Relaxed structures: Fm-3m Al(110) on P63/mmc RhTe(10-10)

2 cells of Al(110) on 1 of RhTe(10-10), with [001] along [1-210]; the film is strained by +1.2% and +0.7% in the plane and −0.5% along its normal. The learned potential PET-MAD placed the film on the substrate, for up to three pairs of terminations. DFT then relaxed up to 6 Å on each side of the interface, with the rest of the substrate held and the rest of the film rigid, and the same atoms of each slab alone.

The interface (Al18Rh8Te8), relaxed in r2SCAN+rVV10:
34
Lattice="4.0058 0 0 0 5.6933 0 0 0 38.4" pbc="T T F"
Te 4.003 1.421 6.56
Rh 1.998 0.047 7.8
Rh 2.004 2.793 7.796
Te 4.003 4.268 8.755
Te 2.002 1.423 10.021
Rh 0.001 2.849 11.106
Rh 4.005 5.69 11.105
Te 2.003 4.27 12.283
Te 0 1.423 13.439
Rh 2.002 0.006 14.526
Rh 2.003 2.844 14.647
Te 4.005 4.28 15.685
Te 2.001 1.444 16.992
Rh 4.003 5.614 17.986
Rh 4.003 2.623 18.613
Te 2 4.303 19.14
Al 4.002 0.707 20.413
Al 4.002 3.273 20.974
Al 1.999 4.821 22.064
Al 1.999 1.857 22.2
Al 4.001 0.475 23.547
Al 4.002 3.347 23.645
Al 1.999 1.895 25.012
Al 1.999 4.757 25.005
Al 4.002 0.476 26.492
Al 4.002 3.323 26.492
Al 1.997 1.896 27.92
Al 1.997 4.743 27.92
Al 4.001 0.472 29.28
Al 4.001 3.318 29.28
Al 1.998 1.887 30.747
Al 1.998 4.734 30.747
Al 4.001 0.462 32.041
Al 4.001 3.309 32.041

The strained slab of Fm-3m Al(110) alone (Al18), relaxed in r2SCAN+rVV10:
18
Lattice="4.0058 0 0 0 5.6933 0 0 0 25.6" pbc="T T F"
Al 4.001 0.474 7.149
Al 4.001 3.321 7.149
Al 1.998 1.898 8.433
Al 1.998 4.745 8.433
Al 4.001 0.476 9.919
Al 4.001 3.323 9.919
Al 1.998 1.9 11.312
Al 1.998 4.747 11.312
Al 4.002 0.479 12.795
Al 4.002 3.325 12.795
Al 1.997 1.899 14.223
Al 1.997 4.746 14.223
Al 4.001 0.474 15.582
Al 4.001 3.321 15.582
Al 1.998 1.89 17.05
Al 1.998 4.737 17.05
Al 4 0.465 18.344
Al 4 3.311 18.344
